Relaxed structures: R-3m HgIn(01-12) on Fm-3m K2Te(111)

6 cells of HgIn(01-12) on 4 of K2Te(111), with [01-1-1] along [1-21]; the film is strained by +4.4% and +3.4% in the plane and −4.0% along its normal. The learned potential PET-MAD placed the film on the substrate, for up to three pairs of terminations. DFT then relaxed up to 6 Å on each side of the interface, with the rest of the substrate held and the rest of the film rigid, and the same atoms of each slab alone.

The interface (30 Hg, 30 In, 32 K and 16 Te atoms), relaxed in r2SCAN+rVV10:
108
Lattice="0 9.9585 0 -11.4991 0 0 0 0 43.2" pbc="T T F"
K -5.751 3.322 6.705
K -0.001 3.322 6.705
K -8.625 8.302 6.705
K -2.876 8.302 6.705
Te -5.75 0.001 7.811
Te 0 0.001 7.811
Te -8.624 4.98 7.811
Te -2.875 4.98 7.811
K -8.616 1.669 9.024
K -2.867 1.669 9.024
K -11.491 6.648 9.024
K -5.741 6.648 9.024
K -5.75 0 11.358
K 0 0 11.358
K -8.624 4.979 11.358
K -2.875 4.979 11.358
Te -8.624 1.66 12.531
Te -2.875 1.66 12.531
Te -5.75 6.639 12.531
Te 0 6.639 12.531
K -5.75 3.32 13.705
K 0 3.32 13.705
K -8.624 8.299 13.705
K -2.875 8.299 13.705
K -8.624 1.66 16.052
K -2.875 1.66 16.052
K -5.75 6.639 16.052
K 0 6.639 16.052
Te -5.75 3.32 17.226
Te 0 3.32 17.226
Te -8.624 8.299 17.226
Te -2.875 8.299 17.226
K -5.75 0 18.399
K 0 0 18.399
K -8.624 4.979 18.399
K -2.875 4.979 18.399
K -11.482 3.325 20.79
K -5.769 3.316 20.781
K -8.658 8.294 20.792
K -2.896 8.289 20.775
Te -0.045 0.035 21.884
Te -8.616 5.006 21.901
Te -2.869 4.951 21.851
Te -5.791 9.917 21.857
K -2.977 1.646 22.965
K -8.598 1.659 22.999
K -0.057 6.659 22.968
K -5.693 6.609 23.052
In -5.518 0.069 25.089
In -0.334 0.052 25.098
In -3.059 5.111 25.074
Hg -2.895 8.275 25.138
Hg -5.76 3.301 25.166
In -8.42 4.974 25.153
Hg -9.63 8.047 25.449
Hg -10.601 2.942 25.468
Hg -2.158 2.423 26.028
Hg -6.687 7.406 26.081
In -8.263 0.838 26.331
In -0.256 5.848 26.314
Hg -4.456 3.076 27.999
Hg -4.245 8.033 27.953
Hg -0.648 8.177 28.11
Hg -7.966 3.06 28.206
In -2.573 0.604 28.328
Hg -0.435 3.429 28.316
In -6.056 5.555 28.324
In -5.977 0.486 28.428
In -10.561 0.848 28.355
In -9.526 5.596 28.365
In -2.61 5.6 28.38
Hg -8.513 8.412 28.351
Hg -9.62 1.975 30.933
Hg -5.787 1.975 30.933
Hg -1.954 1.975 30.933
In -7.704 4.464 30.933
In -3.87 4.464 30.933
In -0.037 4.464 30.933
Hg -9.62 6.954 30.933
Hg -5.787 6.954 30.933
Hg -1.954 6.954 30.933
In -7.704 9.444 30.933
In -3.87 9.444 30.933
In -0.037 9.444 30.933
In -9.668 3.404 33.511
In -5.835 3.404 33.511
In -2.002 3.404 33.511
In -9.668 8.383 33.511
In -5.835 8.383 33.511
In -2.002 8.383 33.511
Hg -7.753 0.88 33.623
Hg -3.919 0.88 33.623
Hg -0.086 0.88 33.623
Hg -7.753 5.859 33.623
Hg -3.919 5.859 33.623
Hg -0.086 5.859 33.623
In -7.77 2.882 36.079
In -3.937 2.882 36.079
In -0.104 2.882 36.079
In -7.77 7.861 36.079
In -3.937 7.861 36.079
In -0.104 7.861 36.079
Hg -9.687 0.417 36.45
Hg -5.854 0.417 36.45
Hg -2.021 0.417 36.45
Hg -9.687 5.396 36.45
Hg -5.854 5.396 36.45
Hg -2.021 5.396 36.45

The strained slab of R-3m HgIn(01-12) alone (30 Hg and 30 In atoms), relaxed in r2SCAN+rVV10:
60
Lattice="0 9.9585 0 -11.4991 0 0 0 0 25.6" pbc="T T F"
Hg -10.341 3.751 7.368
Hg -6.508 3.754 7.371
Hg -2.675 3.754 7.371
Hg -10.342 8.734 7.371
Hg -6.509 8.732 7.37
Hg -2.673 8.731 7.368
In -8.375 1.285 7.739
In -4.543 1.284 7.738
In -0.713 1.285 7.74
In -8.379 6.265 7.738
In -4.543 6.264 7.738
In -0.707 6.262 7.741
Hg -8.358 3.181 10.177
Hg -4.528 3.187 10.175
Hg -0.692 3.183 10.177
Hg -8.36 8.165 10.176
Hg -4.525 8.16 10.176
Hg -0.695 8.164 10.176
In -10.255 0.657 10.27
In -6.417 0.656 10.27
In -2.591 0.658 10.27
In -10.252 5.635 10.271
In -6.425 5.639 10.269
In -2.586 5.636 10.27
Hg -9.93 2.071 12.812
Hg -6.097 2.071 12.812
Hg -2.264 2.071 12.812
In -8.014 4.561 12.812
In -4.181 4.561 12.812
In -0.348 4.561 12.812
Hg -9.93 7.05 12.812
Hg -6.097 7.05 12.812
Hg -2.264 7.05 12.812
In -8.014 9.54 12.812
In -4.181 9.54 12.812
In -0.348 9.54 12.812
In -9.979 3.5 15.39
In -6.146 3.5 15.39
In -2.313 3.5 15.39
In -9.979 8.479 15.39
In -6.146 8.479 15.39
In -2.313 8.479 15.39
Hg -8.063 0.976 15.502
Hg -4.23 0.976 15.502
Hg -0.397 0.976 15.502
Hg -8.063 5.955 15.502
Hg -4.23 5.955 15.502
Hg -0.397 5.955 15.502
In -8.081 2.978 17.959
In -4.247 2.978 17.959
In -0.414 2.978 17.959
In -8.081 7.957 17.959
In -4.247 7.957 17.959
In -0.414 7.957 17.959
Hg -9.997 0.513 18.329
Hg -6.164 0.513 18.329
Hg -2.331 0.513 18.329
Hg -9.997 5.492 18.329
Hg -6.164 5.492 18.329
Hg -2.331 5.492 18.329
